Relaxed surfaces of SrAu2P4 (Fddd)

Miller indices refer to the conventional cell with roughly a = 6.1 Å, b = 9.5 Å, c = 22.3 Å. A slab's termination, or an adsorbate's site, needn't be the most stable one. Unless it was free, the lattice is the bulk crystal's, which may come from another functional.

A (012) slab (12 Au, 24 P and 6 Sr atoms), relaxed in r2SCAN:
42
Lattice="6.1818 0 0 -3.0909 14.3295 0 0 0 25.4791" pbc="T T F"
P 4.644 1.764 7.857
Au 1.074 6.904 8.079
P 2.851 8.424 8.082
P -0.999 5.768 8.512
Sr 2.434 4.077 8.599
P 3.948 0.014 8.764
Au 0.534 1.216 8.833
P 4.324 7.629 9.486
Au 2.352 12.759 9.57
P 2.362 0.545 10.114
P -0.268 4.561 10.206
Sr 0.749 9.519 10.244
P -1.991 11.5 10.332
Au 2.529 6.72 10.736
Au 3.946 3.855 11.306
P -1.246 13.264 11.477
P 0.475 6.028 11.702
Sr 5.407 1.053 11.901
P 3.434 10.245 11.995
P 1.926 2.959 12.167
Au 0.796 12.499 12.378
Au -0.796 9.501 13.101
P 1.165 4.711 13.312
P 2.748 11.755 13.485
Sr 3.866 6.617 13.578
P 2.616 1.642 13.777
P 1.246 8.735 14.002
Au 5.327 3.816 14.173
Au 0.561 0.95 14.743
P 1.991 10.499 15.147
Sr -0.749 12.48 15.235
P 3.359 3.109 15.273
P 0.729 7.126 15.365
Au 3.83 9.241 15.909
P 4.948 0.042 15.993
Au 2.557 6.454 16.646
P -0.857 7.657 16.715
Sr 0.657 3.593 16.88
P 4.09 1.902 16.967
Au 2.017 0.767 17.4
P -2.851 13.575 17.397
P 4.628 5.906 17.622
